Relaxed crystal structures

Na2SnSiS4 (I-42m), relaxed in r2SCAN:
{"group": "I-42m", "cell": {"a": 7.243, "c": 7.143}, "sites": [["Sn", "2a", 0, 0, 0], ["Si", "2b", 0, 0, 0.5], ["Na", "4d", 0, 0.5, 0.25], ["S", "8i", 0.1692, 0.1692, 0.326]]}

Sr2CaSnS4 (P2/m), relaxed in r2SCAN:
{"group": "P2/m", "cell": {"a": 7.276, "b": 4.183, "c": 7.223, "beta": 109.44}, "sites": [["Sn", "1a", 0, 0, 0], ["Ca", "1e", 0.5, 0.5, 0], ["Sr", "1f", 0, 0.5, 0.5], ["Sr", "1g", 0.5, 0, 0.5], ["S", "2m", 0.7422, 0, 0.2396], ["S", "2n", 0.2527, 0.5, 0.2427]]}

Sr2EuSnS4 (P4/mmm), relaxed in r2SCAN:
{"group": "P4/mmm", "cell": {"a": 5.96, "c": 5.959}, "sites": [["Sn", "1a", 0, 0, 0], ["Eu", "1c", 0.5, 0.5, 0], ["Sr", "2e", 0, 0.5, 0.5], ["S", "2f", 0, 0.5, 0], ["S", "1b", 0, 0, 0.5], ["S", "1d", 0.5, 0.5, 0.5]]}

BaSr2SnS4 (P4/mmm), relaxed in r2SCAN:
{"group": "P4/mmm", "cell": {"a": 6.101, "c": 6.109}, "sites": [["Sn", "1a", 0, 0, 0], ["Ba", "1c", 0.5, 0.5, 0], ["Sr", "2e", 0, 0.5, 0.5], ["S", "2f", 0, 0.5, 0], ["S", "1b", 0, 0, 0.5], ["S", "1d", 0.5, 0.5, 0.5]]}

Sr2EuSnS4 (P2/m), relaxed in r2SCAN:
{"group": "P2/m", "cell": {"a": 7.324, "b": 4.22, "c": 7.303, "beta": 109.45}, "sites": [["Sn", "1a", 0, 0, 0], ["Eu", "1e", 0.5, 0.5, 0], ["Sr", "1f", 0, 0.5, 0.5], ["Sr", "1g", 0.5, 0, 0.5], ["S", "2m", 0.7471, 0, 0.2452], ["S", "2n", 0.2501, 0.5, 0.2459]]}

Sr2EuSnS4 (Cmmm), relaxed in r2SCAN:
{"group": "Cmmm", "cell": {"a": 8.451, "b": 11.946, "c": 4.221}, "sites": [["Sn", "2a", 0, 0, 0], ["Eu", "2b", 0.5, 0, 0], ["Sr", "4f", 0.25, 0.25, 0.5], ["S", "4i", 0, 0.2512, 0], ["S", "4h", 0.2527, 0, 0.5]]}

Na2ZrSnS4 (Cmmm), relaxed in r2SCAN:
{"group": "Cmmm", "cell": {"a": 8.099, "b": 10.858, "c": 3.87}, "sites": [["Sn", "2a", 0, 0, 0], ["Zr", "2b", 0.5, 0, 0], ["Na", "4f", 0.25, 0.25, 0.5], ["S", "4i", 0, 0.2679, 0], ["S", "4h", 0.2751, 0, 0.5]]}

CaEu2SnS4 (Cmmm), relaxed in r2SCAN:
{"group": "Cmmm", "cell": {"a": 8.277, "b": 11.711, "c": 4.124}, "sites": [["Sn", "2a", 0, 0, 0], ["Ca", "2b", 0.5, 0, 0], ["Eu", "4f", 0.25, 0.25, 0.5], ["S", "4i", 0, 0.2542, 0], ["S", "4h", 0.2575, 0, 0.5]]}
